Relaxed structures: Si0.6875Ge0.3125/Si0.84375Ge0.15625 on Si(001)

Each layer is strained to the substrate's lattice, and an alloy is one quasirandom cell.

A superlattice of the two layers (Ge24Si72), relaxed in r2SCAN:
96
Lattice="7.682 0 0 0 7.682 0 0 0 33.0683" pbc="T T T"
Si 0.012 0.024 0.693
Si 0.03 3.817 0.693
Si 3.808 3.847 0.654
Ge 3.829 7.675 0.689
Si 5.791 0.007 2.045
Ge 5.751 3.832 2.035
Si 1.928 3.858 2.062
Si 1.891 7.665 2.079
Si 1.892 5.762 3.438
Ge 1.923 1.919 3.467
Ge 5.759 1.89 3.484
Ge 5.792 5.789 3.453
Ge 3.812 5.803 4.847
Si 0.004 1.936 4.872
Si 3.837 1.883 4.879
Si 0.028 5.746 4.852
Si 0.004 3.844 6.212
Ge 3.839 3.823 6.235
Si 3.834 0.02 6.286
Ge 0.007 7.679 6.26
Ge 5.797 3.843 7.65
Si 1.94 0.003 7.659
Si 5.742 0 7.654
Ge 1.887 3.839 7.656
Si 1.914 1.894 9.032
Si 5.767 1.899 9.036
Si 1.917 5.789 9.028
Si 5.764 5.785 9.031
Si 0.006 1.902 10.393
Si 3.834 1.937 10.377
Si 3.838 5.746 10.372
Si 0.002 5.782 10.388
Si 0.027 3.842 11.714
Si 3.812 3.845 11.74
Si 0.001 0.001 11.772
Ge 3.84 7.679 11.773
Si 5.789 0.004 13.143
Ge 5.773 3.837 13.095
Si 1.906 3.862 13.114
Si 1.892 7.663 13.149
Ge 1.908 1.927 14.522
Si 1.885 5.756 14.501
Ge 5.798 5.775 14.537
Ge 5.774 1.907 14.558
Si 3.83 1.94 15.92
Ge 3.804 5.742 15.906
Si 0.037 5.761 15.94
Si 0.012 1.92 15.962
Ge 3.831 0.028 17.325
Si 0.031 3.845 17.296
Si 3.811 3.816 17.296
Si 0.013 7.677 17.313
Si 1.897 0.006 18.709
Si 5.787 0 18.687
Si 1.923 3.833 18.681
Ge 5.76 3.839 18.669
Si 1.942 5.756 20.035
Si 5.741 5.782 20.049
Si 1.913 1.924 20.059
Si 5.77 1.899 20.062
Si 0 1.921 21.422
Si 3.842 1.916 21.407
Ge 0.003 5.76 21.424
Si 3.839 5.765 21.418
Si 0.002 0.028 22.8
Si 3.839 0.006 22.776
Si 3.843 3.834 22.771
Si 7.68 3.812 22.796
Si 1.925 0.012 24.141
Si 5.757 0.012 24.143
Si 1.922 3.829 24.137
Si 5.761 3.829 24.139
Si 1.921 1.92 25.514
Si 5.761 1.924 25.518
Si 1.917 5.763 25.467
Si 5.765 5.759 25.471
Si 0.002 1.915 26.881
Si 3.839 1.94 26.863
Ge 3.839 5.74 26.861
Ge 0.001 5.766 26.881
Si 0.022 3.815 28.249
Ge 3.845 0.03 28.276
Si 7.678 0.025 28.278
Si 3.818 3.812 28.251
Si 1.898 0.01 29.646
Si 1.918 3.828 29.622
Ge 5.762 3.826 29.631
Si 5.784 0.013 29.665
Si 1.914 1.923 31.004
Si 5.768 1.906 31.049
Si 1.934 5.757 30.969
Si 5.746 5.775 31.002
Si 3.83 5.746 32.346
Si 0.016 1.923 32.389
Si 3.825 1.935 32.368
Ge 0.009 5.759 32.38
